Relaxed structures from a DFT study of these cases:
- W on Ga's site with added H near the interface of amorphous HfO2 on amorphous InGa3Zn2O8
- W on Ga's site near the interface of amorphous HfO2 on amorphous InGa3Zn2O8

They can include metastable forms and reference structures, such as a clean host or a free molecule. Learned potentials proposed many of the starting structures, and made any amorphous part.

A periodic cell (Ga29Hf40In10O160WZn20, charge +3), relaxed in r2SCAN:
260
Lattice="11 0 0 0 11 0 0 0 25.96" pbc="T T T"
O 6.36 8.374 0.005
Ga 0.91 4.909 0.171
O 0.659 1.403 0.441
Ga 1.866 9.368 0.539
O 4.404 10.932 0.638
O 4.578 5.738 0.744
O 0.603 8.051 0.815
Zn 4.876 1.835 0.931
O 3.492 8.446 0.907
In 9.747 2.426 1.05
O 10.318 5.848 0.953
O 7.755 9.933 1.354
O 1.883 5.572 1.655
O 7.26 5.84 1.729
Zn 7.348 0.821 1.773
Zn 7.162 7.939 1.781
In 9.84 9.8 1.865
O 1.064 10.355 1.929
Zn 5.774 4.544 2.023
O 3.241 1.951 2.081
Ga 4.59 9.745 2.088
Ga 1.46 1.293 2.16
O 6.254 2.591 2.16
Zn 2.736 3.827 2.288
Ga 0.522 6.796 2.286
In 3.517 6.782 2.428
O 9.134 7.769 2.357
O 9.421 0.851 2.468
O 0.856 3.114 2.543
O 8.936 3.655 2.532
Ga 8.978 5.525 2.543
O 5.333 8.057 2.826
O 5.842 0.021 3.005
O 1.729 7.847 3.213
O 4.2 4.735 3.285
O 3.406 10.165 3.446
Zn 4.152 1.026 3.635
Zn 7.577 2.86 3.633
O 10.662 5.753 3.574
Ga 1.577 9.673 3.699
Ga 0.406 4.121 4.042
O 1.206 0.707 4.051
O 10.317 9.624 4.078
O 8.233 5.979 4.304
In 10.103 0.793 4.497
In 9.094 7.886 4.5
Ga 6.762 10.564 4.506
O 3.675 6.864 4.689
Ga 5.54 7.763 4.686
O 7.145 8.805 4.753
O 8.016 0.931 4.917
O 10.362 2.931 5.028
O 1.866 4.607 5.131
Ga 3.69 4.984 5.074
O 3.712 2.008 5.175
O 6.73 3.489 5.203
Ga 7.357 5.136 5.641
O 1.72 9.339 5.576
O 5.913 6.267 5.71
Ga 2.809 7.941 5.909
O 5.849 0.154 6.012
In 2.004 1.129 5.957
Zn 5.115 2.796 6.167
O 4.601 8.594 6.314
O 9.792 7.774 6.47
Zn 0.015 9.27 6.493
O 10.84 0.297 6.553
Ga 7.414 1.107 6.712
Ga 10.515 3.207 6.824
O 4.071 4.403 6.859
Zn 1.769 4.99 7.128
Ga 4.738 10.249 7.147
O 1.235 2.598 7.26
O 8.147 5.165 7.35
O 2.159 7.01 7.341
O 10.827 4.915 7.358
Zn 5.545 7.085 7.387
O 3.059 10.975 7.406
Ga 9.647 6.309 7.548
O 9.102 2.237 7.566
O 6.304 2.252 7.631
O 8.259 10.668 7.629
Ga 9.855 0.528 8.133
O 7.018 7.65 8.448
O 0.387 9.558 8.504
In 7.725 3.504 8.693
Ga 7.364 9.406 8.697
O 5.7 10.313 8.742
Ga 4.308 4.389 8.82
Ga 2.145 10.117 8.788
O 4.565 6.367 8.897
Zn 1.909 2.235 8.962
Ga 2.831 7.024 9.078
O 2.422 5.014 9.165
Zn 5.481 1.29 9.339
O 3.893 2.579 9.277
O 10.15 6.89 9.285
O 3.431 8.894 9.278
O 6.078 4.441 9.712
Ga 10.401 8.681 9.8
O 2.062 0.486 9.982
O 9.906 0.763 9.956
O 8.663 9.29 10.044
O 7.216 1.821 10.064
In 6.266 6.579 10.225
O 8.829 4.075 10.507
O 0.98 2.796 10.609
O 1.794 7.262 10.622
Ga 9.547 5.797 10.702
Ga 4.523 9.64 10.694
Ga 1.676 4.494 10.801
Ga 8.353 0.758 11.035
Zn 0.509 0.382 11.076
O 4.813 0.422 11.1
O 6.048 8.674 11.133
O 8.134 6.799 11.232
In 3.294 1.834 11.343
O 0.351 9.318 11.331
Zn 7.027 3.378 11.468
O 0.107 5.191 11.524
O 3.238 3.938 11.669
Ga 7.875 8.647 11.774
O 5.08 6.379 11.943
In 10.145 3.083 12.052
O 3.184 9.138 12.063
W 1.529 8.043 12.264
O 8.195 10.422 12.308
O 8.101 1.963 12.525
Ga 4.45 4.852 12.641
O 10.749 1.116 12.663
O 5.881 3.687 12.945
O 10.92 7.384 12.923
O 2.522 0.956 13.029
O 2.307 6.401 12.954
Zn 5.746 7.655 13.191
O 0.971 3.547 13.396
O 7.594 8.074 13.53
Zn 9.714 10.725 13.52
O 9.491 4.46 13.565
Hf 0.314 5.467 13.726
Zn 3.205 10.238 13.685
Hf 6.919 1.149 14.144
O 1.891 8.592 14.155
Hf 1.154 1.779 14.262
O 4.322 5.254 14.49
Zn 8.423 6.873 14.727
Hf 3.153 6.946 14.838
O 4.845 8.081 14.829
O 5.14 2.01 14.905
O 8.365 0.012 14.953
Hf 5.826 3.97 15.104
O 0.188 10.903 15.11
O 10.314 2.336 15.245
O 7.612 2.656 15.229
O 5.812 10.644 15.181
O 1.614 5.655 15.314
O 7.311 5.302 15.434
O 10.097 5.937 15.44
O 2.942 10.614 15.531
Hf 9.152 4.049 15.644
O 2.33 2.377 15.736
Hf 4.432 0.754 16.347
Hf 9.597 0.803 16.251
Hf 1.285 9.561 16.321
O 7.818 7.784 16.364
Hf 6.116 8.942 16.371
O 2.507 7.757 16.639
O 10.818 8.078 16.746
O 0.02 4.041 17.006
O 5.462 4.099 17.049
Hf 0.629 6.215 17.013
Hf 1.87 3.131 17.471
O 8.475 4.434 17.543
O 5.36 7.341 17.495
O 5.973 1.284 17.643
O 4.782 9.907 17.632
O 10.286 10.4 17.561
Hf 6.854 5.805 17.719
Hf 9.068 8.541 17.846
O 7.476 9.869 17.834
O 9.332 1.85 17.945
O 3.519 1.954 18.016
O 2.22 5.064 17.997
O 2.129 10.152 17.972
Hf 3.598 8.22 18.425
O 0.929 1.741 18.568
Hf 5.368 2.966 18.794
Hf 9.986 3.705 18.839
O 10.719 5.825 18.842
O 8.182 6.936 18.787
O 1.628 7.671 19.075
Hf 6.538 0.133 19.297
Hf 10.188 0.504 19.319
Hf 2.749 0.51 19.442
O 6.066 4.948 19.355
O 10.097 8.499 19.61
O 3.826 6.606 19.686
O 7 2.211 19.811
Hf 1.782 5.767 19.927
O 4.726 0.996 20.043
O 3.415 9.546 20.077
O 0.793 3.943 20.163
O 8.809 4.578 20.166
O 8.45 10.886 20.157
O 0.846 10.844 20.291
O 4.269 3.506 20.419
O 9.895 2.184 20.493
Hf 9.458 6.518 20.457
Hf 0.9 8.827 20.619
O 6.224 9.816 20.932
O 2.417 1.716 21.129
Hf 4.781 5.407 21.12
O 0.401 6.811 21.302
Hf 7.707 3.314 21.359
O 8.12 7.724 21.378
Hf 0.614 2.432 21.54
O 2.683 5.62 21.726
Hf 4.446 9.09 21.863
Hf 8.148 9.671 21.853
Hf 4.287 2.077 22.01
O 6.66 4.938 21.953
O 5.355 7.225 22.03
O 10.307 9.515 21.983
O 2.347 8.459 22.111
O 9.138 5.638 22.414
O 4.261 0.009 22.518
O 6.3 2.18 22.508
O 4.286 4.018 22.886
O 8.769 2.839 23.006
Hf 7.273 6.688 22.951
O 0.552 3.566 23.143
Hf 1.702 6.791 23.087
O 0.467 1.007 23.239
O 7.263 8.728 23.523
O 8.715 10.811 23.525
Hf 10.715 10.217 23.786
Hf 9.68 4.446 23.936
O 3.227 1.771 24.041
O 0.4 8.256 23.979
O 4.315 8.95 24.018
Hf 7.175 2.192 24.42
O 3.165 6.365 24.405
O 0.366 5.836 24.509
O 5.856 5.963 24.478
Hf 3.976 10.895 24.55
O 6.118 0.329 24.663
Hf 1.324 2.209 24.689
O 8.58 6.501 24.693
Hf 4.204 4.486 24.775
O 1.951 10.37 24.973
O 8.101 3.901 25.149
Hf 7.541 9.982 25.183
Hf 4.694 7.476 25.349
O 5.492 3.015 25.398
Hf 10.248 7.401 25.397
O 10.741 3.525 25.541
O 2.397 3.846 25.548
O 9.65 9.432 25.521
Zn 7.263 5.492 25.821
O 8.238 1.236 25.913

A periodic cell (Ga29Hf40In10O160WZn20, charge +3), relaxed in r2SCAN:
260
Lattice="11 0 0 0 11 0 0 0 25.96" pbc="T T T"
Ga 0.882 4.9 0.173
O 0.626 1.387 0.444
Ga 1.837 9.35 0.53
O 4.391 10.925 0.64
O 4.55 5.728 0.735
O 0.587 8.023 0.811
Zn 4.838 1.834 0.912
O 3.467 8.437 0.904
In 9.719 2.406 1.045
O 10.282 5.833 0.965
O 7.717 9.924 1.348
O 1.847 5.552 1.669
O 7.235 5.822 1.71
Zn 7.308 0.808 1.761
Zn 7.131 7.92 1.76
In 9.804 9.794 1.856
O 1.028 10.335 1.923
Zn 5.74 4.535 1.997
O 3.212 1.938 2.086
O 6.216 2.574 2.138
Ga 4.57 9.73 2.081
Ga 1.429 1.277 2.158
Zn 2.7 3.812 2.312
Ga 0.483 6.777 2.293
O 9.105 7.765 2.342
In 3.481 6.769 2.41
O 9.373 0.834 2.473
O 0.817 3.091 2.543
O 8.9 3.627 2.532
Ga 8.946 5.495 2.525
O 5.304 8.035 2.817
O 5.823 0.006 3.019
O 1.688 7.829 3.221
O 4.188 4.725 3.275
O 3.383 10.148 3.437
Zn 4.133 1.013 3.628
Zn 7.515 2.858 3.61
O 10.615 5.729 3.582
Ga 1.557 9.656 3.684
O 1.172 0.675 4.047
Ga 0.365 4.094 4.044
O 10.281 9.598 4.097
O 8.169 5.953 4.282
In 10.066 0.768 4.493
In 9.046 7.857 4.475
Ga 6.74 10.534 4.516
O 3.63 6.853 4.676
Ga 5.495 7.731 4.675
O 7.101 8.765 4.757
O 8.012 0.846 5
O 10.334 2.88 5.018
O 1.865 4.579 5.074
Ga 3.691 4.976 5.063
O 3.682 1.95 5.195
O 6.618 3.46 5.155
Ga 7.28 5.088 5.594
O 1.703 9.342 5.574
O 5.837 6.22 5.711
Ga 2.765 7.92 5.905
O 5.833 0.113 6.026
In 1.974 1.054 5.954
Zn 5.067 2.745 6.196
O 4.559 8.557 6.312
O 9.805 7.71 6.418
Zn 10.955 9.264 6.413
O 10.777 0.262 6.568
Ga 7.41 0.979 6.797
Ga 10.492 3.093 6.82
O 3.953 4.386 6.891
Zn 1.755 4.97 7.06
Ga 4.708 10.211 7.131
O 10.827 4.831 7.23
O 1.227 2.537 7.255
O 8.111 5.07 7.276
O 2.096 6.992 7.34
Ga 9.612 6.19 7.405
Zn 5.561 7.106 7.384
O 3.033 10.935 7.421
O 6.29 2.203 7.625
O 9.093 2.152 7.613
O 8.204 10.607 7.856
Ga 9.86 0.412 8.221
O 7.078 7.607 8.416
O 0.333 9.606 8.512
In 7.707 3.458 8.673
O 5.622 10.284 8.728
Ga 4.275 4.447 8.843
Ga 2.12 10.104 8.807
O 4.536 6.401 8.884
Zn 1.91 2.234 8.956
Ga 7.301 9.33 8.972
O 10.086 6.667 9.144
Ga 2.757 7.045 9.088
Zn 5.465 1.259 9.299
O 3.872 2.624 9.267
O 3.373 8.84 9.319
O 2.372 5.181 9.363
Ga 10.545 8.379 9.633
O 6.071 4.46 9.675
O 2.051 0.474 9.991
O 9.896 0.787 10.037
O 7.165 1.836 10.092
O 8.925 9.115 10.145
In 6.306 6.572 10.18
O 8.838 4.008 10.488
O 1.22 7.81 10.519
O 1.062 2.781 10.644
Ga 9.519 5.728 10.651
Ga 4.557 9.616 10.667
O 6.29 8.818 10.79
O 4.821 0.403 11.05
Ga 1.69 4.476 10.967
Zn 0.533 0.584 11.132
Ga 8.33 0.81 11.073
In 3.36 1.855 11.308
O 8.131 6.718 11.251
Zn 7.004 3.374 11.453
O 0.081 5.232 11.544
O 3.356 3.979 11.659
Ga 7.995 8.624 11.778
O 5.064 6.629 11.892
In 10.096 3.136 12.102
O 3.237 9.108 12.069
O 0.395 9.779 12.198
O 8.149 10.472 12.33
W 1.419 8.249 12.381
O 8.11 2.023 12.545
Ga 4.494 5.042 12.554
O 10.793 1.3 12.773
O 6.012 4.041 12.881
O 2.273 6.541 12.889
O 2.67 0.966 13.014
O 10.88 7.426 12.995
O 1.155 3.674 13.326
Zn 5.867 7.582 13.331
Zn 10.003 10.564 13.395
O 7.682 8.051 13.51
O 9.589 4.431 13.663
Zn 3.336 10.248 13.683
Hf 0.362 5.515 13.756
Hf 7.26 0.937 14.198
Hf 1.332 1.888 14.201
O 1.921 8.664 14.272
O 4.356 5.351 14.435
O 5.509 2.073 14.739
Zn 8.512 6.87 14.76
Hf 3.181 7.026 14.837
O 4.895 8.127 14.862
O 8.748 10.756 14.887
Hf 5.839 4.08 14.996
O 0.482 0.065 15.156
O 1.687 5.691 15.335
O 5.985 10.677 15.273
O 8.158 2.26 15.4
O 10.761 2.491 15.423
O 7.432 5.198 15.367
O 10.169 5.978 15.481
O 2.719 2.392 15.613
O 3.224 10.583 15.56
Hf 9.296 4.041 15.748
Hf 9.774 0.92 16.164
Hf 4.51 1.014 16.185
Hf 1.391 9.616 16.286
O 7.815 7.751 16.366
Hf 6.148 8.971 16.485
O 2.599 7.756 16.665
O 10.914 8.142 16.716
O 5.515 4.07 16.966
O 0.065 4.179 17.077
Hf 0.726 6.291 17.07
Hf 1.905 3.15 17.307
O 5.375 7.295 17.491
O 10.293 10.454 17.515
O 5.945 1.295 17.603
O 8.512 4.457 17.571
Hf 6.901 5.815 17.736
Hf 9.139 8.569 17.798
O 7.552 9.872 17.814
O 9.442 1.912 17.922
O 4.961 9.832 17.945
O 2.211 10.179 17.948
O 3.547 2.026 17.971
O 2.275 5.004 18.041
O 1.023 1.824 18.497
Hf 3.647 8.209 18.471
Hf 5.369 2.988 18.769
O 8.227 6.964 18.774
Hf 10.052 3.737 18.89
O 10.759 5.868 18.875
O 1.642 7.644 19.035
Hf 6.444 0.065 19.241
Hf 10.113 0.502 19.284
O 6.071 4.958 19.332
Hf 2.723 0.579 19.385
O 10.135 8.546 19.572
O 3.842 6.624 19.731
O 6.972 2.203 19.777
O 4.684 1 20.024
Hf 1.788 5.75 19.954
O 3.278 9.544 20.132
O 8.395 10.881 20.129
O 8.825 4.601 20.188
O 0.812 10.898 20.224
O 0.75 3.978 20.263
O 4.286 3.518 20.415
O 9.888 2.181 20.477
Hf 9.479 6.555 20.46
Hf 0.963 8.873 20.583
O 6.181 9.808 20.933
O 2.399 1.736 21.128
Hf 4.782 5.405 21.15
Hf 7.69 3.302 21.316
O 0.422 6.857 21.29
O 8.111 7.744 21.361
Hf 0.588 2.398 21.561
O 2.681 5.631 21.751
Hf 8.126 9.688 21.831
O 6.672 4.943 21.942
Hf 4.407 9.096 21.873
Hf 4.273 2.075 21.99
O 5.346 7.231 22.047
O 10.309 9.546 21.953
O 2.318 8.48 22.163
O 9.161 5.691 22.43
O 4.241 0.016 22.52
O 6.289 2.178 22.49
O 4.28 4.015 22.881
Hf 7.272 6.702 22.944
O 8.76 2.846 22.969
Hf 1.667 6.803 23.093
O 0.457 0.996 23.245
O 0.536 3.548 23.164
O 7.257 8.733 23.514
O 8.696 10.814 23.515
Hf 10.688 10.209 23.77
Hf 9.67 4.439 23.916
O 0.348 8.248 23.977
O 4.3 8.954 24.019
O 3.208 1.775 24.052
Hf 7.159 2.189 24.398
O 3.136 6.363 24.41
O 0.341 5.833 24.522
O 5.832 5.956 24.467
Hf 3.955 10.899 24.55
O 6.097 0.331 24.656
Hf 1.304 2.205 24.699
O 8.543 6.506 24.705
Hf 4.176 4.48 24.771
O 1.936 10.361 24.974
O 8.085 3.892 25.124
Hf 7.518 9.98 25.174
Hf 4.672 7.468 25.334
O 5.476 3.015 25.389
Hf 10.211 7.395 25.404
O 10.713 3.518 25.547
O 9.624 9.431 25.527
O 2.373 3.841 25.557
Zn 7.233 5.471 25.802
O 8.213 1.23 25.904
O 6.336 8.369 25.953

A periodic cell (Ga29Hf40In10O160WZn20, charge +3), relaxed in r2SCAN:
260
Lattice="11 0 0 0 11 0 0 0 25.96" pbc="T T T"
Ga 0.851 4.91 0.167
O 0.598 1.398 0.444
Ga 1.81 9.362 0.529
O 4.367 10.933 0.636
O 4.522 5.737 0.73
O 0.546 8.047 0.816
Zn 4.815 1.841 0.905
O 3.438 8.445 0.901
In 9.692 2.412 1.041
O 10.256 5.845 0.961
O 7.695 9.932 1.345
O 1.821 5.566 1.658
O 7.208 5.829 1.706
Zn 7.285 0.815 1.758
Zn 7.105 7.929 1.756
In 9.783 9.799 1.851
O 1.008 10.348 1.924
Zn 5.713 4.544 1.989
O 3.189 1.947 2.08
O 6.192 2.583 2.133
Ga 4.545 9.738 2.077
Ga 1.407 1.287 2.157
Zn 2.674 3.823 2.294
Ga 0.461 6.788 2.289
O 9.075 7.772 2.341
In 3.458 6.776 2.408
O 9.35 0.84 2.47
O 0.796 3.101 2.541
O 8.88 3.639 2.526
Ga 8.922 5.508 2.518
O 5.279 8.043 2.814
O 5.802 0.014 3.015
O 1.669 7.837 3.217
O 4.161 4.728 3.268
O 3.362 10.158 3.436
Zn 4.113 1.023 3.622
Zn 7.491 2.877 3.598
O 10.595 5.739 3.578
Ga 1.536 9.664 3.684
O 1.154 0.685 4.048
Ga 0.342 4.103 4.041
O 10.267 9.604 4.091
O 8.15 5.96 4.279
In 10.049 0.774 4.49
In 9.027 7.864 4.473
Ga 6.721 10.539 4.51
O 3.611 6.851 4.674
Ga 5.476 7.734 4.672
O 7.081 8.77 4.752
O 8 0.84 5.003
O 10.313 2.887 5.016
O 1.84 4.583 5.077
Ga 3.665 4.973 5.057
O 3.668 1.959 5.192
O 6.604 3.465 5.152
Ga 7.264 5.094 5.592
O 1.687 9.344 5.573
O 5.824 6.228 5.71
Ga 2.746 7.919 5.901
O 5.818 0.117 6.022
In 1.96 1.065 5.953
Zn 5.055 2.749 6.193
O 4.541 8.558 6.307
O 9.789 7.719 6.416
Zn 10.94 9.271 6.413
O 10.764 0.266 6.569
Ga 7.401 0.974 6.795
Ga 10.477 3.1 6.818
O 3.939 4.389 6.885
Zn 1.738 4.974 7.063
Ga 4.692 10.211 7.122
O 10.809 4.838 7.232
O 1.211 2.544 7.257
O 8.098 5.074 7.271
O 2.079 6.995 7.34
Ga 9.596 6.198 7.402
Zn 5.547 7.111 7.384
O 3.021 10.944 7.417
O 6.282 2.202 7.619
O 9.084 2.154 7.616
O 8.197 10.61 7.864
Ga 9.853 0.419 8.225
O 7.074 7.604 8.412
O 0.326 9.618 8.519
In 7.696 3.461 8.667
O 5.613 10.274 8.715
Ga 4.26 4.45 8.839
Ga 2.114 10.117 8.807
O 4.523 6.406 8.883
Zn 1.892 2.244 8.959
Ga 7.295 9.326 8.97
O 10.077 6.678 9.139
Ga 2.743 7.047 9.086
Zn 5.468 1.253 9.279
O 3.86 2.622 9.251
O 3.362 8.846 9.31
O 2.358 5.179 9.36
Ga 10.542 8.386 9.636
O 6.059 4.461 9.663
O 2.048 0.487 9.994
O 9.892 0.79 10.046
O 7.162 1.834 10.088
In 6.305 6.567 10.174
O 8.923 9.124 10.154
O 8.828 4.016 10.478
O 1.224 7.803 10.512
O 1.012 2.793 10.634
Ga 9.514 5.734 10.643
Ga 4.56 9.611 10.646
O 6.295 8.823 10.781
O 4.837 0.394 11.026
Ga 1.682 4.471 10.972
Zn 0.529 0.582 11.137
Ga 8.321 0.803 11.075
In 3.39 1.847 11.289
O 8.127 6.722 11.252
Zn 7 3.364 11.452
O 0.071 5.239 11.543
O 3.363 3.973 11.626
Ga 7.992 8.631 11.782
O 5.054 6.639 11.876
In 10.102 3.126 12.063
O 3.246 9.1 12.057
O 0.41 9.779 12.186
W 1.435 8.242 12.373
O 8.15 10.481 12.354
O 8.123 2.029 12.535
Ga 4.481 5.05 12.533
O 10.812 1.31 12.798
O 6 4.055 12.858
O 2.281 6.533 12.883
O 2.723 0.946 12.998
O 10.894 7.428 12.995
O 1.206 3.685 13.298
Zn 5.853 7.587 13.321
Zn 10.059 10.546 13.422
O 7.667 8.054 13.507
O 9.645 4.364 13.683
Zn 3.378 10.223 13.685
Hf 0.364 5.509 13.751
Hf 7.328 0.903 14.201
Hf 1.389 1.901 14.157
O 1.938 8.657 14.264
O 4.352 5.356 14.415
O 5.609 2.086 14.734
Zn 8.504 6.884 14.76
Hf 3.179 7.013 14.84
O 4.879 8.135 14.848
O 8.815 10.736 14.909
Hf 5.844 4.095 14.975
O 0.525 0.052 15.126
O 7.461 5.174 15.32
O 1.677 5.677 15.342
O 6.013 10.676 15.256
O 8.3 2.232 15.372
O 2.811 2.401 15.544
O 10.16 5.997 15.458
O 10.98 2.508 15.566
O 3.259 10.579 15.559
Hf 9.307 4.051 15.766
Hf 4.513 1.053 16.145
Hf 9.855 0.935 16.167
Hf 1.411 9.604 16.266
O 7.794 7.755 16.36
Hf 6.133 8.978 16.485
O 2.593 7.751 16.661
O 10.907 8.159 16.705
O 5.521 4.085 16.951
O 0.002 4.248 17.103
Hf 0.709 6.307 17.078
Hf 1.817 3.135 17.192
O 5.352 7.287 17.475
O 10.275 10.463 17.518
O 5.91 1.301 17.592
O 8.473 4.462 17.567
Hf 6.871 5.817 17.756
Hf 9.121 8.579 17.787
O 7.535 9.876 17.813
O 9.439 1.926 17.914
O 3.503 2.05 17.925
O 2.2 10.184 17.933
O 2.224 4.96 18.028
O 4.963 9.811 17.974
O 1.007 1.841 18.462
Hf 3.631 8.206 18.473
Hf 5.316 2.995 18.752
O 8.205 6.978 18.773
Hf 10.02 3.756 18.906
O 10.733 5.891 18.89
O 1.619 7.637 19.017
Hf 6.402 0.065 19.232
Hf 10.066 0.506 19.285
Hf 2.68 0.614 19.349
O 6.037 4.962 19.338
O 10.112 8.564 19.563
O 3.813 6.612 19.716
O 6.924 2.215 19.763
Hf 1.759 5.739 19.94
O 4.637 1.013 20
O 3.236 9.543 20.126
O 8.35 10.893 20.128
O 8.786 4.619 20.192
O 0.779 10.912 20.201
O 0.698 3.99 20.284
O 4.25 3.527 20.41
O 9.853 2.185 20.472
Hf 9.454 6.575 20.463
Hf 0.949 8.883 20.565
O 6.143 9.824 20.933
O 2.36 1.748 21.117
Hf 4.747 5.411 21.155
Hf 7.641 3.311 21.304
O 0.4 6.876 21.284
O 8.076 7.761 21.355
Hf 0.549 2.399 21.564
O 2.648 5.64 21.743
Hf 8.088 9.703 21.828
O 6.639 4.955 21.945
Hf 4.37 9.11 21.867
O 10.277 9.562 21.942
Hf 4.232 2.085 21.982
O 5.31 7.244 22.038
O 2.285 8.496 22.164
O 9.134 5.716 22.433
O 4.205 0.029 22.514
O 6.25 2.188 22.483
O 4.245 4.024 22.878
Hf 7.24 6.717 22.941
O 8.725 2.859 22.953
Hf 1.635 6.815 23.084
O 0.426 1.003 23.246
O 0.505 3.553 23.165
O 7.221 8.746 23.512
O 8.662 10.827 23.511
Hf 10.655 10.216 23.761
Hf 9.641 4.445 23.905
O 3.176 1.786 24.047
O 0.317 8.258 23.974
O 4.269 8.967 24.015
Hf 7.128 2.2 24.389
O 3.104 6.373 24.405
O 0.31 5.843 24.516
O 5.8 5.969 24.462
Hf 3.927 10.911 24.546
O 6.067 0.343 24.65
Hf 1.274 2.213 24.698
O 8.507 6.527 24.706
Hf 4.145 4.491 24.768
O 1.91 10.373 24.974
O 8.053 3.905 25.11
Hf 7.487 9.991 25.172
Hf 4.64 7.481 25.328
O 5.447 3.026 25.383
Hf 10.181 7.404 25.399
O 10.68 3.529 25.543
O 9.591 9.44 25.518
O 2.344 3.849 25.557
Zn 7.203 5.481 25.796
O 8.182 1.243 25.9
O 6.301 8.383 25.953
